Relaxed structures from a DFT study of Hf(NMe2)4 adsorbed on bare Pt(111)

They can include metastable forms and reference structures, such as a clean host or a free molecule. Learned potentials proposed many of the starting structures, and made any amorphous part.

The free adsorbate (C8H24HfN4), relaxed in r2SCAN+rVV10:
37
C8H24HfN4
Hf 0.025 -0.008 0.031
C -2.613 0.021 -1.48
N -1.556 -0.827 -0.969
C -1.813 -2.224 -1.24
H -2.423 1.07 -1.233
H -2.706 -0.052 -2.575
H -3.592 -0.245 -1.053
H -1.884 -2.424 -2.32
H -2.759 -2.559 -0.787
H -1.014 -2.85 -0.836
C -1.778 1.071 2.122
N -0.683 1.451 1.251
C -0.346 2.85 1.377
H -2.69 1.651 1.913
H -2.03 0.012 1.992
H -1.529 1.222 3.183
H 0.472 3.105 0.702
H -0.034 3.102 2.402
H -1.203 3.498 1.135
C 1.707 -2.411 0.342
N 1.003 -1.413 1.122
C 1.165 -1.608 2.543
H 1.589 -2.221 -0.733
H 1.334 -3.428 0.536
H 2.787 -2.41 0.551
H 0.627 -0.836 3.096
H 0.781 -2.587 2.866
H 2.223 -1.562 2.842
C 2.748 0.92 -1.075
N 1.316 0.856 -1.286
C 0.941 1.394 -2.575
H 3.015 0.492 -0.105
H 3.301 0.368 -1.85
H 3.114 1.957 -1.094
H -0.14 1.325 -2.725
H 1.226 2.452 -2.671
H 1.424 0.851 -3.402

A slab (C8H24HfN4Pt64), relaxed in rev-vdW-DF2 with the first 32 atoms held:
101
Lattice="11.1835 0 0 -5.5917 9.6852 0 0 0 31.2263" pbc="T T F"
Pt 0 1.615 5.037
Pt 2.796 1.615 5.037
Pt 5.591 1.615 5.037
Pt 8.388 1.615 5.037
Pt -1.398 4.035 5.037
Pt 1.398 4.035 5.037
Pt 4.193 4.035 5.037
Pt 6.99 4.035 5.037
Pt -2.796 6.457 5.037
Pt 0 6.457 5.037
Pt 2.796 6.457 5.037
Pt 5.592 6.457 5.037
Pt -4.193 8.878 5.037
Pt -1.398 8.878 5.037
Pt 1.398 8.878 5.037
Pt 4.193 8.878 5.037
Pt 1.398 0.807 7.319
Pt 4.193 0.807 7.319
Pt 6.99 0.807 7.319
Pt 9.786 0.807 7.319
Pt 0 3.228 7.319
Pt 2.796 3.228 7.319
Pt 5.592 3.228 7.319
Pt 8.388 3.228 7.319
Pt -1.398 5.65 7.319
Pt 1.398 5.65 7.319
Pt 4.193 5.65 7.319
Pt 6.99 5.65 7.319
Pt -2.796 8.07 7.319
Pt 0 8.07 7.319
Pt 2.796 8.07 7.319
Pt 5.592 8.07 7.319
Pt 0.008 0.029 9.621
Pt 2.801 0.014 9.571
Pt 5.591 0.004 9.563
Pt 8.389 0 9.57
Pt -1.369 2.414 9.621
Pt 1.39 2.416 9.636
Pt 4.185 2.441 9.619
Pt 6.995 2.425 9.566
Pt 0.015 4.84 9.57
Pt 2.808 4.824 9.621
Pt 5.563 4.826 9.625
Pt 8.387 4.84 9.56
Pt -1.399 7.263 9.571
Pt 1.401 7.261 9.563
Pt 4.2 7.267 9.566
Pt 6.988 7.263 9.56
Pt 2.817 1.594 11.931
Pt 5.604 1.592 11.853
Pt 8.38 1.613 11.858
Pt 7.013 4.041 11.863
Pt -1.401 4.071 11.855
Pt 1.389 4.064 11.932
Pt -2.79 6.46 11.878
Pt 0.002 6.463 11.865
Pt 2.787 6.48 11.851
Pt 5.608 6.473 11.864
Pt -4.168 8.855 11.853
Pt -1.39 8.875 11.864
Pt 1.397 8.878 11.873
Pt 4.189 8.871 11.859
Pt 0.01 1.616 12.084
Pt 4.203 4.042 12.085
N 0.062 1.66 14.196
N 4.14 3.996 14.196
H 1.138 5.859 14.312
H -2.521 9.487 14.303
H 9.129 1.876 14.402
H 5.334 2.24 14.385
Hf 2.099 2.827 14.37
H -1.134 3.416 14.383
H 6.255 3.779 14.412
H 3.344 5.966 14.364
H -4.733 9.376 14.364
H 5.119 5.867 14.527
H 4.675 9.473 14.521
C -1.117 2.371 14.728
C 5.316 3.284 14.732
C 0.036 0.299 14.763
C 4.165 5.356 14.765
C 3.342 0.081 15.334
C 0.863 5.576 15.34
H -0.235 5.71 15.431
H -1.151 9.635 15.426
N 2.953 1.45 15.634
N 1.247 4.205 15.636
H -1.082 2.35 15.832
H 5.276 3.302 15.836
H 0.137 0.369 15.863
H 4.06 5.285 15.864
H 1.346 6.291 16.038
H -2.731 9.046 16.027
C 3.379 1.797 16.982
C 0.815 3.851 16.98
H 4.453 1.565 17.125
H -0.259 4.087 17.12
H 0.95 2.78 17.187
H 3.24 2.867 17.193
H 2.82 1.221 17.749
H 1.372 4.422 17.752

A slab (C8H24HfN4Pt64), relaxed in vdW-DF2 with the first 32 atoms held:
101
Lattice="11.6431 0 0 -5.8215 10.0832 0 0 0 32.5097" pbc="T T F"
Pt 0 1.681 5.243
Pt 2.911 1.681 5.243
Pt 5.821 1.681 5.243
Pt 8.732 1.681 5.243
Pt -1.456 4.201 5.243
Pt 1.456 4.201 5.243
Pt 4.366 4.201 5.243
Pt 7.277 4.201 5.243
Pt -2.911 6.722 5.243
Pt 0 6.722 5.243
Pt 2.911 6.722 5.243
Pt 5.821 6.722 5.243
Pt -4.366 9.243 5.243
Pt -1.456 9.243 5.243
Pt 1.456 9.243 5.243
Pt 4.366 9.243 5.243
Pt 1.456 0.84 7.62
Pt 4.366 0.84 7.62
Pt 7.277 0.84 7.62
Pt 10.188 0.84 7.62
Pt 0 3.361 7.62
Pt 2.911 3.361 7.62
Pt 5.821 3.361 7.62
Pt 8.732 3.361 7.62
Pt -1.456 5.882 7.62
Pt 1.456 5.882 7.62
Pt 4.366 5.882 7.62
Pt 7.277 5.882 7.62
Pt -2.911 8.402 7.62
Pt 0 8.402 7.62
Pt 2.911 8.402 7.62
Pt 5.821 8.402 7.62
Pt 5.818 0.007 9.948
Pt 8.733 5.035 9.942
Pt 1.458 7.556 9.948
Pt 4.374 7.563 9.949
Pt 7.273 7.562 9.94
Pt 0.014 0.045 10.031
Pt 2.919 0.031 9.964
Pt 8.737 0.002 9.955
Pt -1.41 2.511 10.032
Pt 4.344 2.546 10.032
Pt 7.28 2.526 9.95
Pt 0.031 5.032 9.963
Pt 2.92 5.008 10.033
Pt 5.773 5.013 10.038
Pt -1.457 7.562 9.96
Pt 1.45 2.516 10.059
Pt 5.83 1.65 12.339
Pt 8.718 1.678 12.338
Pt 7.311 4.207 12.347
Pt -1.456 4.253 12.341
Pt 2.892 6.748 12.332
Pt 5.846 6.744 12.349
Pt -4.322 9.207 12.335
Pt 4.357 9.23 12.34
Pt -2.899 6.726 12.37
Pt 0.005 6.724 12.359
Pt -1.446 9.243 12.358
Pt 1.449 9.239 12.363
Pt 2.929 1.663 12.492
Pt 1.444 4.221 12.493
Pt 0.012 1.673 12.648
Pt 4.378 4.215 12.651
N 0.112 1.733 14.827
N 4.265 4.152 14.829
H 5.495 2.412 15.039
Hf 2.187 2.943 15.008
H -1.119 3.474 15.034
H 1.224 5.998 14.994
H 3.472 6.135 14.998
H -4.917 9.834 14.996
H -2.665 9.974 14.987
H 9.631 1.938 15.078
H 6.388 3.948 15.089
H 5.229 6.039 15.195
H 4.969 9.929 15.188
C 0.096 0.351 15.405
C -1.087 2.442 15.38
C 5.462 3.443 15.387
C 4.28 5.534 15.408
C 3.447 0.17 15.998
C 0.932 5.716 16.004
H 4.537 0.047 16.073
H -0.159 5.842 16.078
N 3.053 1.559 16.306
N 1.321 4.325 16.307
H 0.219 0.425 16.493
H -1.031 2.43 16.474
H 5.4 3.454 16.481
H 4.154 5.459 16.496
H 1.399 6.419 16.71
H -2.841 9.546 16.701
C 3.493 1.899 17.673
C 0.876 3.981 17.672
H 4.561 1.672 17.803
H -0.191 4.21 17.8
H 1.017 2.921 17.886
H 3.35 2.958 17.89
H 2.942 1.317 18.426
H 1.427 4.56 18.429

A slab (Pt64), relaxed in rev-vdW-DF2 with the first 32 atoms held:
64
Lattice="11.1835 0 0 -5.5917 9.6852 0 0 0 31.2263" pbc="T T F"
Pt 0 1.615 5.037
Pt 2.796 1.615 5.037
Pt 5.591 1.615 5.037
Pt 8.388 1.615 5.037
Pt -1.398 4.035 5.037
Pt 1.398 4.035 5.037
Pt 4.193 4.035 5.037
Pt 6.99 4.035 5.037
Pt -2.796 6.457 5.037
Pt 0 6.457 5.037
Pt 2.796 6.457 5.037
Pt 5.592 6.457 5.037
Pt -4.193 8.878 5.037
Pt -1.398 8.878 5.037
Pt 1.398 8.878 5.037
Pt 4.193 8.878 5.037
Pt 1.398 0.807 7.319
Pt 4.193 0.807 7.319
Pt 6.99 0.807 7.319
Pt 9.786 0.807 7.319
Pt 0 3.228 7.319
Pt 2.796 3.228 7.319
Pt 5.592 3.228 7.319
Pt 8.388 3.228 7.319
Pt -1.398 5.65 7.319
Pt 1.398 5.65 7.319
Pt 4.193 5.65 7.319
Pt 6.99 5.65 7.319
Pt -2.796 8.07 7.319
Pt 0 8.07 7.319
Pt 2.796 8.07 7.319
Pt 5.592 8.07 7.319
Pt 0 0 9.579
Pt 2.796 0 9.578
Pt 5.592 0 9.578
Pt 8.388 0 9.578
Pt -1.398 2.421 9.579
Pt 1.398 2.421 9.578
Pt 4.194 2.421 9.579
Pt 6.99 2.422 9.579
Pt -2.796 4.843 9.579
Pt 0 4.843 9.578
Pt 2.796 4.843 9.579
Pt 5.592 4.843 9.579
Pt -4.194 7.264 9.579
Pt -1.398 7.264 9.579
Pt 1.398 7.264 9.579
Pt 4.194 7.264 9.579
Pt 0 1.615 11.875
Pt 2.796 1.615 11.875
Pt 5.592 1.615 11.875
Pt 8.388 1.615 11.875
Pt -1.397 4.036 11.875
Pt 1.398 4.036 11.875
Pt 4.194 4.036 11.875
Pt 6.99 4.036 11.875
Pt -2.796 6.457 11.875
Pt 0 6.457 11.875
Pt 2.796 6.457 11.875
Pt 5.592 6.457 11.875
Pt -4.193 8.879 11.875
Pt -1.397 8.879 11.875
Pt 1.398 8.879 11.875
Pt 4.194 8.878 11.875

A slab (Pt64), relaxed in vdW-DF2 with the first 32 atoms held:
64
Lattice="11.6431 0 0 -5.8215 10.0832 0 0 0 32.5097" pbc="T T F"
Pt 0 1.681 5.243
Pt 2.911 1.681 5.243
Pt 5.821 1.681 5.243
Pt 8.732 1.681 5.243
Pt -1.456 4.201 5.243
Pt 1.456 4.201 5.243
Pt 4.366 4.201 5.243
Pt 7.277 4.201 5.243
Pt -2.911 6.722 5.243
Pt 0 6.722 5.243
Pt 2.911 6.722 5.243
Pt 5.821 6.722 5.243
Pt -4.366 9.243 5.243
Pt -1.456 9.243 5.243
Pt 1.456 9.243 5.243
Pt 4.366 9.243 5.243
Pt 1.456 0.84 7.62
Pt 4.366 0.84 7.62
Pt 7.277 0.84 7.62
Pt 10.188 0.84 7.62
Pt 0 3.361 7.62
Pt 2.911 3.361 7.62
Pt 5.821 3.361 7.62
Pt 8.732 3.361 7.62
Pt -1.456 5.882 7.62
Pt 1.456 5.882 7.62
Pt 4.366 5.882 7.62
Pt 7.277 5.882 7.62
Pt -2.911 8.402 7.62
Pt 0 8.402 7.62
Pt 2.911 8.402 7.62
Pt 5.821 8.402 7.62
Pt 0 0 9.972
Pt 2.911 0 9.971
Pt 5.822 0 9.971
Pt 8.732 0 9.971
Pt -1.455 2.521 9.972
Pt 1.456 2.521 9.971
Pt 4.366 2.521 9.972
Pt 7.277 2.521 9.972
Pt -2.911 5.042 9.972
Pt 0 5.042 9.971
Pt 2.911 5.042 9.972
Pt 5.822 5.042 9.972
Pt -4.366 7.562 9.972
Pt -1.455 7.562 9.972
Pt 1.456 7.563 9.972
Pt 4.366 7.562 9.972
Pt 0 1.681 12.367
Pt 2.911 1.681 12.367
Pt 5.822 1.681 12.367
Pt 8.732 1.681 12.367
Pt -1.455 4.202 12.367
Pt 1.456 4.202 12.367
Pt 4.367 4.202 12.367
Pt 7.277 4.202 12.367
Pt -2.91 6.722 12.367
Pt 0 6.722 12.367
Pt 2.911 6.723 12.367
Pt 5.822 6.723 12.367
Pt -4.365 9.244 12.367
Pt -1.455 9.244 12.367
Pt 1.455 9.244 12.367
Pt 4.366 9.243 12.367
